Relaxed structures: Pbca ZnSb(100) on P42/nmc HfO2(001)

1 cell of ZnSb(100) on 5 of HfO2(001), with [001] along [120]; the film is strained by +3.6% and −1.6% in the plane and −0.5% along its normal. The learned potential PET-MAD placed the film on the substrate, for up to three pairs of terminations. DFT then relaxed up to 6 Å on each side of the interface, with the rest of the substrate held and the rest of the film rigid, and the same atoms of each slab alone.

The interface (35 Hf, 70 O, 32 Sb and 32 Zn atoms), relaxed in r2SCAN+rVV10:
169
Lattice="3.5642 7.1284 0 -7.1284 3.5642 0 0 0 56" pbc="T T F"
O -5.373 3.572 6.505
O -1.809 3.572 6.505
O 1.755 3.572 6.505
O -1.809 7.136 6.505
O 1.755 7.136 6.505
Hf -1.805 1.789 7.449
Hf -5.369 5.354 7.449
Hf -1.805 5.354 7.449
Hf 1.76 5.354 7.449
Hf -1.805 8.918 7.449
O -0.022 1.791 8.383
O -3.586 5.355 8.383
O -0.022 5.355 8.383
O -3.586 8.92 8.383
O -0.022 8.92 8.383
O -5.367 3.571 9.114
O -1.803 3.571 9.114
O 1.761 3.571 9.114
O -1.803 7.135 9.114
O 1.761 7.135 9.114
Hf -3.588 3.565 10.087
Hf -0.024 3.565 10.087
Hf -3.588 7.129 10.087
Hf -0.024 7.129 10.087
Hf 3.541 7.129 10.087
O -0.004 1.783 11.086
O -3.569 5.347 11.086
O -0.004 5.347 11.086
O -3.569 8.911 11.086
O -0.004 8.911 11.086
O -5.345 3.564 11.684
O -1.78 3.564 11.684
O -5.345 7.129 11.684
O -1.78 7.129 11.684
O 1.784 7.129 11.684
Hf -1.782 1.782 12.697
Hf -5.346 5.346 12.697
Hf -1.782 5.346 12.697
Hf 1.782 5.346 12.697
Hf -1.782 8.911 12.697
O -3.564 1.782 13.736
O 0 1.782 13.736
O -3.564 5.346 13.736
O 0 5.346 13.736
O -3.564 8.911 13.736
O -5.346 3.564 14.235
O -1.782 3.564 14.235
O 1.782 3.564 14.235
O -1.782 7.128 14.235
O 1.782 7.128 14.235
Hf 0 0 15.273
Hf -3.564 3.564 15.273
Hf 0 3.564 15.273
Hf -3.564 7.128 15.273
Hf 0 7.128 15.273
O -3.564 1.782 16.312
O 0 1.782 16.312
O -3.564 5.346 16.312
O 0 5.346 16.312
O -3.564 8.911 16.312
O -5.346 3.564 16.811
O -1.782 3.564 16.811
O 1.782 3.564 16.811
O -1.782 7.128 16.811
O 1.782 7.128 16.811
Hf -1.782 1.782 17.85
Hf -5.346 5.346 17.85
Hf -1.782 5.346 17.85
Hf 1.782 5.346 17.85
Hf -1.782 8.911 17.85
O -3.565 1.846 18.844
O -0.004 5.419 18.846
O -0.003 1.891 18.869
O -3.572 5.449 18.878
O -3.561 8.967 18.872
O 1.795 7.216 19.409
O -5.373 3.663 19.451
O -1.819 3.68 19.462
O 1.761 3.68 19.491
O -1.788 7.233 19.473
Hf 0.045 7.302 20.414
Hf -0.013 0.111 20.482
Hf -3.592 3.716 20.465
Hf -0.022 3.703 20.461
Hf -3.553 7.256 20.453
O -3.635 1.935 21.376
O -0.158 1.906 21.441
O -0.155 5.521 21.387
O -3.764 9.014 21.449
O -3.813 5.482 21.471
O -5.548 3.623 22.136
O 1.566 7.316 22.07
O 1.439 3.703 22.239
O -1.968 3.759 22.174
O -2.097 7.251 22.22
Hf -5.577 5.429 23.03
Hf 1.351 5.554 23.004
Hf -2.036 1.969 23.092
Hf -2.123 5.49 23.215
Hf -2.158 9.001 23.169
O -0.251 9.014 23.895
O -4.088 9.384 24.025
O -0.137 1.523 24.083
O -3.918 5.5 24.108
O -0.298 5.688 24.053
Zn 3.539 7.14 25.517
Sb -1.833 3.618 25.877
Sb -2.125 8.399 26.03
Zn 0.352 4.414 26.952
Zn -3.745 4.763 27.251
Sb -1.329 1.339 27.471
Sb -4.287 7.375 27.523
Zn -0.216 7.594 27.569
Sb -5.044 3.191 28.946
Sb -0.881 5.511 29.105
Zn -0.444 2.836 29.645
Zn -3.768 9.126 29.602
Zn -3.015 1.929 30.139
Zn -3.186 6.579 30.063
Sb -5.396 5.31 30.772
Sb 1.135 6.519 30.775
Sb -1.837 3.527 32.063
Sb -2.436 8.286 32.066
Zn -6.422 3.718 32.718
Zn 0.469 4.721 32.715
Zn -3.979 4.732 33.16
Zn -0.181 7.291 33.16
Sb -1.439 1.358 33.811
Sb -4.405 7.293 33.812
Sb -5.002 3.144 35.149
Sb -0.842 5.507 35.144
Zn -0.418 2.945 35.798
Zn -3.743 9.075 35.796
Zn -2.859 1.931 36.241
Zn -3.091 6.508 36.243
Sb -5.399 5.312 36.897
Sb 1.127 6.498 36.89
Sb -1.837 3.527 38.228
Sb -2.436 8.286 38.231
Zn -6.422 3.718 38.883
Zn 0.469 4.721 38.879
Zn -3.979 4.732 39.325
Zn -0.181 7.291 39.324
Sb -1.439 1.358 39.975
Sb -4.405 7.293 39.977
Sb -5.002 3.144 41.314
Sb -0.842 5.507 41.308
Zn -0.418 2.945 41.962
Zn -3.743 9.075 41.961
Zn -2.859 1.931 42.405
Zn -3.091 6.508 42.407
Sb -5.399 5.312 43.062
Sb 1.127 6.498 43.055
Sb -1.837 3.527 44.392
Sb -2.436 8.286 44.395
Zn -6.426 3.697 45.068
Zn 0.451 4.709 45.06
Zn -3.994 4.718 45.465
Zn -0.193 7.267 45.461
Sb -1.413 1.391 46.159
Sb -4.4 7.348 46.163
Sb -5.091 3.228 47.584
Sb -0.733 5.499 47.578
Zn 0.034 2.934 47.852
Zn -4.038 9.431 47.867
Zn -3.281 5.888 48.162
Zn 0.314 8.545 48.163
Sb -5.414 5.319 49.496
Sb 1.128 6.488 49.5

The strained slab of Pbca ZnSb(100) alone (32 Sb and 32 Zn atoms), relaxed in r2SCAN+rVV10:
64
Lattice="3.5642 7.1284 0 -7.1284 3.5642 0 0 0 38.4" pbc="T T F"
Sb -2.282 4.09 7.265
Sb -2.904 8.855 7.265
Zn -0.116 0.217 8.615
Zn -0.171 4.7 8.616
Zn -3.987 5.226 8.919
Zn -0.97 8.173 8.917
Sb -2.002 1.979 9.164
Sb -4.759 7.812 9.166
Sb -5.441 3.719 10.648
Sb -1.304 6.107 10.648
Zn -0.922 3.451 11.261
Zn 2.899 5.995 11.261
Zn -3.324 2.425 11.694
Zn -3.607 7.024 11.698
Sb -5.891 5.859 12.397
Sb 0.679 7.028 12.397
Sb -2.316 4.051 13.684
Sb -2.914 8.809 13.688
Zn 0.228 0.678 14.34
Zn -0.009 5.245 14.336
Zn -4.457 5.256 14.781
Zn -0.659 7.815 14.781
Sb -1.917 1.881 15.432
Sb -4.883 7.816 15.433
Sb -5.48 3.668 16.771
Sb -1.32 6.031 16.765
Zn -0.896 3.469 17.419
Zn 2.908 6.035 17.418
Zn -3.337 2.455 17.862
Zn -3.569 7.031 17.864
Sb -5.877 5.836 18.519
Sb 0.649 7.022 18.511
Sb -2.316 4.051 19.849
Sb -2.914 8.809 19.852
Zn 0.228 0.678 20.504
Zn -0.009 5.245 20.501
Zn -4.457 5.256 20.946
Zn -0.659 7.815 20.946
Sb -1.917 1.881 21.597
Sb -4.883 7.816 21.598
Sb -5.48 3.668 22.935
Sb -1.32 6.031 22.93
Zn -0.896 3.469 23.584
Zn 2.908 6.035 23.582
Zn -3.337 2.455 24.027
Zn -3.569 7.031 24.029
Sb -5.877 5.836 24.683
Sb 0.649 7.022 24.676
Sb -2.316 4.051 26.014
Sb -2.914 8.809 26.017
Zn 0.224 0.657 26.689
Zn -0.027 5.233 26.681
Zn -4.472 5.241 27.086
Zn -0.671 7.79 27.082
Sb -1.891 1.915 27.78
Sb -4.878 7.872 27.785
Sb -5.569 3.752 29.205
Sb -1.211 6.023 29.2
Zn -0.444 3.458 29.474
Zn 2.612 6.391 29.488
Zn -3.729 1.941 29.784
Zn -3.759 6.412 29.783
Sb -5.892 5.843 31.118
Sb 0.65 7.012 31.121
